Relaxed structures from a DFT study of Sb on C's site in C (Fd-3m)

They can include metastable forms and reference structures, such as a clean host or a free molecule. Learned potentials proposed many of the starting structures, and made any amorphous part.

A periodic cell (C255Sb, net moment 1 μB), relaxed in DD-r2SCAN (17.3% exact exchange):
256
Lattice="-7.0916 7.0916 7.0916 7.0916 -7.0916 7.0916 7.0916 7.0916 -7.0916" pbc="T T T"
C 5.26 5.376 -3.582
Sb 7.028 3.609 -3.483
C 3.544 10.636 -3.545
C 9.772 2.664 -2.655
C 4.423 4.425 -2.666
C 6.211 6.213 -2.666
C 4.429 7.981 -2.663
C 8.224 4.632 -2.459
C 10.644 1.774 -1.772
C 3.542 5.317 -1.775
C 5.32 7.094 -1.774
C 3.547 8.864 -1.777
C 5.26 3.509 -1.715
C 8.945 3.575 -1.707
C 7.127 5.376 -1.715
C 9.747 0.889 -0.89
C 7.977 2.659 -0.868
C 2.655 4.428 -0.884
C 6.211 4.425 -0.878
C 4.435 6.201 -0.89
C 2.663 7.973 -0.894
C 2.658 11.519 -0.891
C 4.381 2.641 -0.836
C 3.539 -0.008 0.006
C 7.085 -0.028 0.028
C 10.63 0.006 -0.007
C 1.765 1.773 0.004
C 5.304 1.756 0.025
C 8.864 1.773 0.005
C 0 3.546 0.001
C 3.522 3.538 0.023
C 7.092 3.544 0.011
C 1.772 5.314 -0.002
C 5.32 5.317 0.003
C 3.549 7.087 -0.004
C 1.778 8.858 -0.015
C 2.655 -0.89 0.89
C 6.204 -0.903 0.903
C 0.881 0.893 0.883
C 4.425 0.877 0.901
C 7.973 0.883 0.893
C 11.517 0.9 0.878
C -0.886 2.662 0.887
C 2.645 2.659 0.9
C 6.2 2.655 0.895
C 9.754 2.664 0.893
C 0.885 4.43 0.888
C 4.429 4.428 0.89
C 7.982 4.436 0.895
C -0.883 6.2 0.887
C 2.663 6.197 0.882
C 6.208 6.207 0.89
C 0.886 7.944 0.853
C 4.439 7.973 0.882
C 2.692 9.75 0.853
C 0.88 11.528 0.865
C 0.012 8.818 1.727
C 1.818 10.624 1.727
C -0.03 12.475 1.692
C 3.552 -1.772 1.774
C 7.089 -1.78 1.78
C 1.772 0.005 1.773
C 5.319 -0.006 1.782
C 8.857 0.004 1.773
C 12.396 0.024 1.757
C -0.003 1.776 1.773
C 3.541 1.773 1.78
C 7.089 1.772 1.777
C 10.632 1.779 1.773
C -1.767 3.547 1.781
C 1.765 3.544 1.78
C 5.317 3.544 1.776
C 8.864 3.547 1.777
C 0.001 5.315 1.774
C 3.547 5.314 1.773
C 7.092 5.319 1.776
C -1.775 7.084 1.774
C 1.778 7.076 1.767
C 5.322 7.089 1.773
C 3.56 8.858 1.767
C -1.088 11.723 2.413
C 1.038 9.599 2.507
C 11.472 -0.836 2.641
C 2.68 -2.656 2.665
C 6.207 -2.662 2.664
C 9.742 -2.656 2.655
C 0.885 -0.868 2.66
C 4.44 -0.883 2.666
C 7.975 -0.887 2.661
C -0.891 0.894 2.655
C 2.662 0.893 2.664
C 6.206 0.887 2.663
C 9.737 0.899 2.66
C -2.66 2.661 2.661
C 0.883 2.66 2.663
C 4.431 2.66 2.662
C 7.974 2.662 2.661
C -0.885 4.429 2.664
C 2.657 4.43 2.66
C 6.205 4.431 2.66
C 9.75 4.431 2.663
C -2.664 6.197 2.666
C 0.887 6.196 2.658
C 4.44 6.196 2.659
C 7.976 6.205 2.662
C 2.692 7.944 2.659
C -0.891 7.956 2.665
C 3.56 -3.543 3.549
C 7.092 -3.545 3.547
C 5.324 -1.772 3.549
C 8.861 -1.772 3.545
C 0 0.011 3.545
C 7.092 0 3.547
C 10.614 0.023 3.539
C -1.775 1.775 3.545
C 1.773 1.776 3.548
C 5.325 1.78 3.547
C 8.857 1.779 3.544
C -0.002 3.545 3.547
C 3.544 3.546 3.545
C 7.09 3.547 3.545
C -1.775 5.312 3.549
C 1.771 5.315 3.545
C 5.321 5.315 3.543
C 8.856 5.311 3.547
C -0.004 7.077 3.549
C 3.562 7.075 3.542
C 1.818 8.818 3.533
C 1.853 -1.708 3.575
C 3.573 0.027 3.552
C -1.839 8.784 3.575
C 6.207 -4.428 4.43
C 9.742 -4.437 4.436
C 4.445 -2.653 4.439
C 7.977 -2.661 4.431
C 6.209 -0.885 4.433
C 9.746 -0.884 4.429
C 2.713 -0.835 4.439
C 0.89 0.894 4.436
C 4.448 0.902 4.433
C 7.977 0.887 4.43
C -0.886 2.659 4.431
C 2.658 2.662 4.431
C 6.207 2.663 4.43
C 9.749 2.659 4.43
C -2.662 4.427 4.433
C 0.881 4.429 4.43
C 4.43 4.433 4.428
C 7.973 4.43 4.43
C -0.894 6.192 4.439
C 2.658 6.2 4.428
C 6.203 6.206 4.428
C -2.712 7.924 4.439
C 0.88 7.956 4.436
C 4.436 7.978 4.428
C -1.087 9.504 4.632
C 7.089 -5.312 5.312
C 5.324 -3.543 5.321
C 8.861 -3.547 5.32
C 3.574 -1.758 5.334
C 7.094 -1.776 5.316
C 1.788 0.024 5.333
C 5.327 0.006 5.32
C 8.864 -0.003 5.314
C 0 1.775 5.32
C 3.551 1.781 5.318
C 7.092 1.774 5.315
C -1.771 3.542 5.316
C 1.765 3.547 5.312
C 5.316 3.549 5.313
C 8.863 3.544 5.315
C -3.553 5.309 5.32
C -0.004 5.312 5.32
C 3.538 5.319 5.309
C 7.087 5.32 5.313
C -1.789 7.062 5.334
C 1.771 7.084 5.32
C 5.317 7.098 5.309
C -3.572 8.848 5.333
C -0.03 8.784 5.384
C 6.204 -6.189 6.189
C 4.44 -4.426 6.209
C 7.975 -4.432 6.205
C 6.209 -2.659 6.207
C 4.449 -0.877 6.215
C 7.978 -0.896 6.196
C -0.884 0.89 6.208
C 2.667 0.9 6.212
C 6.209 0.886 6.2
C -2.651 2.658 6.196
C 0.884 2.661 6.205
C 4.428 2.665 6.197
C 7.979 2.657 6.197
C -0.888 4.427 6.207
C 2.642 4.432 6.189
C 6.198 4.438 6.192
C -2.67 6.187 6.215
C 0.879 6.197 6.209
C 4.422 6.214 6.187
C 7.971 6.209 6.197
C -4.447 7.969 6.212
C 2.713 -2.653 6.257
C 0.904 -0.836 6.256
C -0.894 7.924 6.257
C 7.085 -7.064 7.064
C 5.319 -5.311 7.086
C 3.573 -3.54 7.119
C 1.788 -1.759 7.117
C 5.327 -1.772 7.098
C 0.006 0.023 7.115
C 3.552 0.006 7.098
C 7.095 -0.017 7.075
C -1.769 1.773 7.089
C 1.772 1.779 7.096
C 5.317 1.774 7.085
C -3.53 3.542 7.075
C -0.002 3.544 7.093
C 7.088 3.548 7.077
C 3.517 3.551 7.064
C -5.321 5.319 7.085
C -1.775 5.309 7.098
C 1.763 5.317 7.086
C 5.302 5.334 7.063
C 4.379 4.439 7.924
C 6.198 6.257 7.924
C 4.448 -2.659 7.994
C 2.667 -0.88 7.992
C 0.886 0.899 7.992
C 4.435 0.889 7.981
C -0.885 2.659 7.979
C 2.652 2.664 7.975
C 6.2 2.664 7.957
C -2.655 4.428 7.978
C 0.882 4.431 7.979
C 2.644 6.211 7.969
C 5.252 3.575 8.784
C 3.52 5.332 8.848
C 3.551 -1.774 8.873
C 1.772 0.004 8.872
C 0.001 1.779 8.871
C 3.54 1.773 8.865
C -1.77 3.544 8.866
C 1.768 3.547 8.864
C -2.652 2.657 9.75
C -0.885 0.887 9.752
C 2.652 0.883 9.756
C 0.884 2.662 9.754
C 4.413 2.659 9.751
C -0.002 0 10.637
C 3.517 -0.028 10.643
C -1.77 1.774 10.636
C 1.768 1.772 10.639
C 3.534 3.544 10.636
C 2.642 -0.903 11.524
C 0.882 0.887 11.523
C 1.763 -0.006 12.409

A periodic cell (C255Sb, charge +1), relaxed in r2SCAN:
256
Lattice="-7.1201 7.1201 7.1201 7.1201 -7.1201 7.1201 7.1201 7.1201 -7.1201" pbc="T T T"
C 6.225 6.227 -6.223
C 7.113 5.343 -5.338
C 5.338 7.119 -5.335
C 6.226 4.45 -4.449
C 4.45 6.23 -4.447
C 3.564 3.561 -3.559
C 7.114 3.561 -3.561
C 5.339 5.34 -3.56
C 3.565 7.126 -3.558
C 2.68 2.674 -2.666
C 9.767 2.67 -2.67
C 4.452 4.45 -2.67
C 8.002 4.453 -2.673
C 2.682 6.243 -2.67
C 6.228 6.23 -2.673
C 4.451 8.012 -2.672
C 3.564 1.781 -1.779
C 7.114 1.779 -1.779
C 1.801 3.57 -1.769
C 5.34 3.554 -1.785
C 8.891 3.562 -1.778
C 3.565 5.343 -1.781
C 7.118 5.336 -1.786
C 1.782 7.126 -1.781
C 5.34 7.119 -1.785
C 3.558 8.901 -1.785
C 10.615 1.759 -1.716
C 2.676 0.893 -0.886
C 6.226 0.891 -0.89
C 4.452 2.669 -0.89
C 8.002 2.666 -0.886
C 6.229 4.437 -0.902
C 2.681 4.456 -0.884
C 0.895 6.242 -0.884
C 4.452 6.227 -0.897
C 2.666 8.013 -0.897
C 9.743 0.885 -0.844
C 0.935 2.675 -0.844
C 0.001 -0.002 0.008
C 3.56 0.006 -0.003
C 7.113 0.001 0.004
C 10.669 -0.01 0.023
C 1.802 1.784 0.024
C 5.339 1.78 0
C 8.876 1.776 0.024
C 0.009 3.57 0.023
C 3.565 3.559 0.004
C 7.118 3.554 -0.003
C 1.783 5.344 0.004
C 5.343 5.317 -0.023
C -0.002 7.126 0.004
C 3.557 7.118 -0.007
C 1.756 8.904 -0.023
C 6.234 6.184 0.845
C 2.623 9.795 0.845
C 2.663 -0.878 0.885
C 6.225 -0.883 0.887
C 9.783 -0.896 0.902
C 0.892 0.893 0.897
C 4.45 0.893 0.89
C 7.996 0.89 0.903
C 11.565 0.886 0.901
C -0.887 2.674 0.901
C 2.681 2.67 0.903
C 6.228 2.667 0.89
C 9.786 2.666 0.897
C 4.452 4.443 0.887
C 8.015 4.438 0.885
C 0.895 4.456 0.902
C -0.891 6.242 0.903
C 2.67 6.231 0.892
C 0.882 8.013 0.887
C 4.449 8.01 0.868
C 0.877 11.576 0.885
C 5.36 7.056 1.717
C 3.495 8.921 1.717
C 3.549 -1.758 1.77
C 7.121 -1.772 1.779
C 10.68 -1.784 1.786
C 1.775 0.006 1.782
C 5.338 0.005 1.78
C 8.896 0.001 1.786
C 0 1.781 1.785
C 3.565 1.781 1.786
C 7.113 1.779 1.786
C 10.678 1.779 1.785
C -1.78 3.561 1.785
C 1.782 3.559 1.786
C 5.34 3.555 1.78
C 8.903 3.554 1.782
C -0.002 5.343 1.786
C 3.557 5.332 1.779
C 7.129 5.318 1.77
C -1.78 7.126 1.786
C 1.771 7.118 1.779
C -0.006 8.901 1.78
C -1.782 10.674 1.786
C 1.757 10.69 1.77
C 9.796 -2.667 2.674
C 2.623 -2.624 2.666
C 6.229 -2.648 2.671
C 0.876 -0.878 2.671
C 4.445 -0.879 2.667
C 8.012 -0.883 2.674
C -0.893 0.892 2.673
C 2.669 0.893 2.671
C 6.227 0.892 2.673
C 9.789 0.891 2.673
C -2.669 2.668 2.673
C 0.889 2.669 2.673
C 4.451 2.667 2.673
C 8.009 2.667 2.671
C -0.892 4.45 2.673
C 2.666 4.443 2.674
C 6.233 4.439 2.667
C -2.668 6.23 2.671
C 0.882 6.227 2.674
C 4.449 6.208 2.671
C -0.894 8.012 2.673
C 2.647 8.01 2.671
C -2.669 9.788 2.673
C 0.878 9.794 2.667
C 3.495 -3.497 3.539
C 7.183 -3.496 3.582
C 1.756 -1.757 3.557
C 5.339 -1.765 3.56
C 8.922 -1.757 3.564
C -0.007 0.005 3.559
C 3.558 0.005 3.559
C 7.12 0.005 3.561
C -1.781 1.78 3.56
C 1.779 1.78 3.56
C 5.339 1.78 3.56
C 8.899 1.78 3.56
C -3.556 3.554 3.559
C -0.007 3.554 3.562
C 3.558 3.555 3.561
C 7.12 3.555 3.559
C -1.781 5.34 3.56
C 1.756 5.317 3.564
C 5.339 5.324 3.56
C -3.556 7.119 3.559
C -0.006 7.119 3.561
C 3.495 7.056 3.582
C -1.781 8.9 3.56
C 1.763 8.9 3.56
C 2.666 -0.883 4.447
C 0.889 0.891 4.447
C 4.451 0.892 4.448
C 8.009 0.893 4.45
C -0.893 2.668 4.448
C 2.669 2.667 4.45
C 6.227 2.667 4.448
C 9.789 2.669 4.447
C -2.67 4.45 4.447
C 8.012 4.443 4.447
C -4.444 6.227 4.447
C -0.894 6.23 4.45
C -2.669 8.012 4.448
C -0.894 9.788 4.448
C 4.449 -2.648 4.45
C 8.055 -2.624 4.455
C 6.233 -0.879 4.454
C 0.876 4.437 4.45
C 4.445 4.439 4.454
C 2.623 6.184 4.455
C 6.229 6.208 4.45
C 0.878 8.006 4.454
C 6.42 -4.259 4.641
C 4.258 7.819 4.641
C 3.557 -1.772 5.342
C 1.782 0.001 5.334
C 5.34 0.005 5.341
C 0 1.779 5.335
C 3.565 1.779 5.335
C 7.113 1.781 5.335
C -1.782 3.561 5.335
C 1.775 3.554 5.339
C 5.338 3.555 5.341
C 8.896 3.559 5.334
C -3.56 5.343 5.334
C -0.007 5.336 5.339
C 7.121 5.332 5.342
C -5.333 7.118 5.342
C -1.782 7.126 5.335
C 7.183 -5.319 5.404
C 5.36 -3.496 5.404
C 7.129 -1.758 5.351
C 3.549 5.318 5.351
C 1.757 7.11 5.351
C 5.318 7.056 5.404
C 2.67 -2.672 6.229
C 0.895 -0.896 6.219
C 4.452 -0.883 6.234
C -0.887 0.886 6.22
C 2.682 0.89 6.218
C 6.228 0.893 6.23
C -2.675 2.674 6.22
C 0.892 2.666 6.223
C 4.45 2.667 6.23
C 7.996 2.67 6.218
C 2.663 4.438 6.236
C 6.225 4.443 6.234
C -4.457 4.456 6.219
C -0.895 4.453 6.223
C -2.671 6.243 6.218
C 0.877 6.224 6.236
C 6.229 -6.23 6.252
C 4.449 -4.45 6.252
C 6.234 -2.624 6.276
C 4.444 6.184 6.276
C 5.339 -5.34 7.136
C 3.557 -3.558 7.128
C 1.783 -1.784 7.117
C 5.343 -1.757 7.144
C 0.009 -0.01 7.098
C 3.565 0.001 7.117
C -1.781 1.78 7.105
C 1.802 1.776 7.097
C 5.339 1.78 7.12
C -3.571 3.57 7.098
C 0.001 3.562 7.113
C 3.56 3.554 7.124
C 7.113 3.559 7.117
C -5.345 5.344 7.117
C 1.775 5.336 7.124
C 5.335 5.317 7.144
C -1.785 5.363 7.097
C 4.452 -2.667 8.017
C 2.681 -0.896 8.005
C 0.935 0.885 7.965
C 4.452 0.891 8.011
C -0.891 2.67 7.989
C 2.676 2.666 8.007
C 6.226 2.669 8.011
C 0.887 4.448 8.012
C 4.449 4.437 8.023
C -2.676 4.496 7.965
C 0.063 1.758 8.837
C -1.803 3.624 8.837
C 3.565 -1.784 8.902
C 1.801 -0.01 8.89
C 3.564 1.779 8.9
C 1.787 3.562 8.899
C -0.7 0.699 9.6
C -2.862 2.861 9.6
C 2.681 -2.683 9.791
C 0.935 -0.936 9.786
C 2.68 0.886 9.787
C 0.911 2.67 9.791
C 1.802 -1.803 10.677
C 0.063 -0.064 10.659
Sb -1.781 1.78 10.681
C 1.794 1.78 10.68
C 0.911 0.89 11.57
C 0.887 -0.889 13.349

A periodic cell (C255Sb, net moment 1 μB), relaxed in r2SCAN:
256
Lattice="-7.1201 7.1201 7.1201 7.1201 -7.1201 7.1201 7.1201 7.1201 -7.1201" pbc="T T T"
C 5.281 5.398 -3.595
C 3.559 10.679 -3.559
Sb 7.065 3.615 -3.505
C 9.812 2.675 -2.667
C 4.44 4.444 -2.676
C 6.236 6.239 -2.676
C 4.447 8.014 -2.674
C 8.251 4.649 -2.47
C 10.687 1.781 -1.779
C 3.556 5.338 -1.781
C 5.341 7.123 -1.781
C 3.562 8.9 -1.785
C 5.281 3.525 -1.722
C 8.98 3.59 -1.715
C 7.154 5.398 -1.722
C 9.787 0.893 -0.894
C 8.009 2.67 -0.87
C 2.666 4.446 -0.888
C 6.236 4.444 -0.881
C 4.454 6.226 -0.894
C 2.674 8.005 -0.899
C 2.67 11.565 -0.895
C 4.399 2.652 -0.839
C 7.114 -0.028 0.027
C 1.773 1.78 0.004
C 5.325 1.764 0.025
C 8.899 1.78 0.005
C 0.001 3.561 0.001
C 3.537 3.552 0.023
C 7.121 3.558 0.012
C 1.78 5.335 -0.003
C 5.341 5.338 0.004
C 3.564 7.116 -0.004
C 1.786 8.893 -0.016
C 2.667 -0.894 0.893
C 6.229 -0.906 0.906
C 0.885 0.896 0.887
C 4.443 0.881 0.904
C 8.005 0.886 0.896
C 11.563 0.904 0.881
C -0.889 2.673 0.89
C 2.656 2.67 0.903
C 6.226 2.665 0.898
C 9.793 2.675 0.896
C 0.889 4.447 0.891
C 4.447 4.446 0.894
C 8.014 4.454 0.898
C -0.886 6.225 0.89
C 2.674 6.221 0.886
C 6.233 6.232 0.894
C 0.89 7.975 0.855
C 4.458 8.005 0.886
C 2.705 9.789 0.855
C 0.884 11.573 0.868
C 0.014 8.851 1.732
C 1.828 10.666 1.732
C -0.031 12.525 1.7
C 3.567 -1.779 1.781
C 7.118 -1.787 1.787
C 1.779 0.005 1.78
C 5.341 -0.006 1.789
C 8.893 0.004 1.78
C 12.445 0.025 1.764
C -0.002 1.783 1.779
C 3.556 1.78 1.787
C 7.118 1.779 1.784
C 10.676 1.787 1.78
C -1.773 3.561 1.787
C 1.773 3.558 1.786
C 5.339 3.559 1.783
C 8.9 3.562 1.784
C 0.001 5.336 1.781
C 3.562 5.335 1.78
C 7.121 5.341 1.783
C -1.781 7.113 1.781
C 1.786 7.104 1.773
C 5.345 7.117 1.78
C 3.576 8.893 1.773
C -1.09 11.769 2.429
C 1.047 9.633 2.513
C 2.692 -2.667 2.676
C 6.233 -2.673 2.674
C 9.781 -2.666 2.665
C 0.889 -0.87 2.67
C 4.458 -0.887 2.676
C 8.007 -0.89 2.671
C 11.519 -0.839 2.652
C -0.894 0.898 2.665
C 2.673 0.896 2.675
C 6.231 0.89 2.673
C 9.777 0.903 2.67
C -2.67 2.672 2.671
C 0.887 2.671 2.673
C 4.45 2.671 2.672
C 8.007 2.673 2.671
C -0.888 4.447 2.674
C 2.669 4.447 2.67
C 6.231 4.449 2.671
C 9.789 4.448 2.673
C -2.674 6.221 2.676
C 0.891 6.221 2.668
C 4.459 6.221 2.669
C 8.009 6.23 2.672
C -0.894 7.988 2.676
C 2.705 7.975 2.669
C 1.828 8.851 3.546
C 3.575 -3.557 3.563
C 7.121 -3.559 3.561
C 5.346 -1.779 3.564
C 8.897 -1.779 3.559
C 1.86 -1.715 3.591
C 0.001 0.011 3.559
C 3.587 0.027 3.566
C 7.121 0.001 3.561
C 10.657 0.023 3.553
C -1.781 1.783 3.559
C 1.78 1.783 3.562
C 5.347 1.787 3.562
C 8.893 1.786 3.558
C -0.001 3.559 3.561
C 3.559 3.561 3.559
C 7.119 3.561 3.559
C -1.782 5.333 3.564
C 1.779 5.336 3.559
C 5.343 5.336 3.557
C 8.893 5.333 3.562
C -0.003 7.105 3.563
C 3.577 7.103 3.556
C -1.845 8.82 3.591
C 6.233 -4.446 4.448
C 8.009 -2.671 4.449
C 9.786 -0.888 4.446
C 8.009 0.891 4.448
C -0.889 2.67 4.449
C 2.669 2.673 4.449
C 6.232 2.674 4.447
C 9.789 2.67 4.448
C 0.886 4.447 4.448
C 8.006 4.447 4.447
C 4.448 4.451 4.445
C 2.67 6.225 4.446
C 6.229 6.231 4.445
C 4.455 8.01 4.446
C 9.781 -4.455 4.454
C 4.463 -2.664 4.457
C 6.235 -0.889 4.451
C 2.723 -0.839 4.457
C 0.894 0.898 4.454
C 4.466 0.905 4.45
C -2.672 4.445 4.451
C -0.897 6.216 4.457
C -2.721 7.956 4.457
C 0.884 7.988 4.453
C -1.09 9.548 4.65
C 7.118 -5.333 5.333
C 5.346 -3.557 5.342
C 8.897 -3.562 5.341
C 7.123 -1.784 5.337
C 5.349 0.006 5.341
C 8.9 -0.003 5.335
C 0.001 1.783 5.341
C 3.566 1.788 5.339
C 7.121 1.781 5.336
C -1.777 3.557 5.337
C 1.772 3.561 5.333
C 5.338 3.563 5.334
C 8.899 3.558 5.336
C -3.567 5.33 5.341
C -0.004 5.333 5.342
C 3.553 5.341 5.33
C 7.116 5.341 5.334
C 1.778 7.113 5.341
C 5.339 7.126 5.33
C 3.589 -1.765 5.356
C 1.796 0.025 5.354
C -1.796 7.09 5.356
C -0.031 8.82 5.405
C -3.586 8.884 5.354
C 6.229 -6.215 6.214
C 4.458 -4.444 6.234
C 8.007 -4.449 6.23
C 6.235 -2.67 6.232
C 4.468 -0.881 6.24
C 8.011 -0.9 6.221
C -0.887 0.894 6.232
C 2.678 0.904 6.236
C 6.234 0.89 6.225
C -2.661 2.669 6.221
C 0.889 2.672 6.23
C 4.446 2.676 6.222
C 8.011 2.668 6.221
C -0.891 4.445 6.232
C 2.654 4.45 6.214
C 6.223 4.456 6.216
C -2.68 6.212 6.24
C 0.883 6.221 6.234
C 4.44 6.239 6.212
C 8.004 6.233 6.222
C -4.464 8.001 6.236
C 2.723 -2.664 6.281
C 0.907 -0.839 6.281
C -0.897 7.956 6.281
C 7.114 -7.093 7.092
C 5.341 -5.332 7.114
C 3.587 -3.554 7.147
C 1.796 -1.766 7.145
C 5.349 -1.779 7.126
C 0.007 0.023 7.143
C 3.567 0.006 7.126
C 7.124 -0.017 7.103
C -1.776 1.78 7.117
C 1.78 1.787 7.124
C 5.339 1.781 7.113
C -3.543 3.556 7.103
C -0.001 3.559 7.121
C 3.533 3.566 7.092
C 7.117 3.563 7.105
C -5.342 5.341 7.113
C -1.781 5.33 7.126
C 1.771 5.339 7.114
C 5.324 5.355 7.091
C -3.567 7.112 7.126
C 3.553 7.126 7.113
C 4.466 -2.67 8.026
C 2.678 -0.884 8.024
C 0.89 0.903 8.023
C 4.453 0.893 8.013
C -0.888 2.67 8.011
C 2.663 2.675 8.007
C 6.226 2.675 7.988
C -2.665 4.445 8.01
C 0.886 4.448 8.01
C 4.399 4.457 7.957
C 2.656 6.236 8.002
C 6.223 6.281 7.957
C 5.275 3.59 8.82
C 3.566 -1.781 8.909
C 1.78 0.004 8.907
C 0.002 1.786 8.907
C 3.554 1.78 8.9
C -1.776 3.558 8.901
C 1.776 3.562 8.9
C 3.535 5.354 8.884
C -0.888 0.891 9.791
C 2.663 0.886 9.795
C -2.661 2.668 9.788
C 0.888 2.673 9.793
C 4.43 2.67 9.791
C -0.001 0.001 10.679
C 3.533 -0.028 10.686
C -1.776 1.781 10.679
C 1.776 1.779 10.682
C 3.548 3.558 10.679
C 2.654 -0.906 11.57
C 0.886 0.89 11.569
C 1.771 -0.006 12.459
